Relaxed structures: GaAs0.6875Sb0.3125/AlAs on In0.375Al0.625As(001)

Each layer is strained to the substrate's lattice, and an alloy is one quasirandom cell.

A superlattice of the two layers (Al24As42Ga24Sb6), relaxed in r2SCAN:
96
Lattice="8.235 0 0 0 8.235 0 0 0 33.8325" pbc="T T T"
Ga 0.077 8.232 0.722
Ga 4.033 8.233 0.716
Ga 0.004 4.121 0.82
Ga 4.112 4.119 0.813
As 2.062 4.121 2.214
As 6.172 4.119 2.222
As 2.06 8.231 2.167
Sb 6.169 8.229 2.209
Ga 2.06 2.042 3.574
Ga 2.067 6.194 3.59
Ga 6.174 2.142 3.683
Ga 6.168 6.087 3.698
As 0.032 2.059 5.005
As 4.084 2.059 5.014
As 0.033 6.177 5.013
As 4.085 6.175 5.057
Ga 0.009 0.003 6.415
Ga 0.1 4.116 6.364
Ga 4.014 4.093 6.403
Ga 4.112 0.024 6.452
As 2.041 0.019 7.842
As 6.199 0.029 7.842
As 2.037 4.095 7.841
Sb 6.194 4.102 7.861
Ga 2.054 6.163 9.182
Ga 1.986 2.068 9.277
Ga 6.179 6.287 9.291
Ga 6.281 1.963 9.384
As 0.05 2.056 10.825
Sb 4.096 2.051 10.832
Sb 0.037 6.183 10.82
Sb 4.08 6.178 10.824
Ga 0.12 0.094 12.303
Ga 0.006 4.031 12.343
Ga 4.121 4.112 12.432
Ga 3.986 8.234 12.398
As 2.029 0.019 13.847
Sb 6.194 0.012 13.783
As 2.042 4.096 13.791
As 6.199 4.09 13.797
Ga 2.056 2.076 15.234
Ga 6.203 6.083 15.249
Ga 2.032 6.157 15.196
Ga 6.177 2.136 15.29
As 4.103 2.08 16.646
As 0.013 6.151 16.645
As 4.105 6.153 16.597
As 0.013 2.079 16.654
Al 0.018 4.117 18.042
Al 4.099 4.128 18.021
Al 0 8.232 17.998
Al 4.117 8.224 17.98
As 2.063 4.121 19.424
As 6.17 4.122 19.39
As 2.063 8.23 19.378
As 6.171 8.23 19.374
Al 2.062 2.049 20.776
Al 6.171 2.056 20.765
Al 2.059 6.185 20.784
Al 6.173 6.179 20.773
As 8.232 2.055 22.15
As 4.119 2.055 22.158
As 4.119 6.18 22.162
As 8.231 6.181 22.158
Al 4.118 0.001 23.544
Al 8.232 0.002 23.539
Al 4.117 4.117 23.538
Al 8.233 4.116 23.535
As 2.056 0.001 24.922
As 6.176 0.001 24.921
As 2.057 4.117 24.922
As 6.176 4.117 24.921
Al 2.057 2.058 26.307
Al 6.175 2.057 26.303
Al 2.057 6.178 26.306
Al 6.176 6.18 26.302
As 4.119 2.055 27.687
As 8.231 2.055 27.687
As 4.119 6.182 27.685
As 8.231 6.181 27.687
Al 4.117 0.001 29.079
Al 8.233 0.001 29.079
Al 4.124 4.119 29.06
Al 8.225 4.117 29.06
As 2.057 4.117 30.417
As 2.057 0.001 30.465
As 6.175 0.001 30.47
As 6.175 4.118 30.456
Al 2.058 2.085 31.819
Al 6.174 2.065 31.849
Al 2.056 6.15 31.817
Al 6.176 6.171 31.847
As 0.014 2.083 33.213
As 4.101 2.082 33.209
As 0.014 6.152 33.208
As 4.101 6.152 33.205
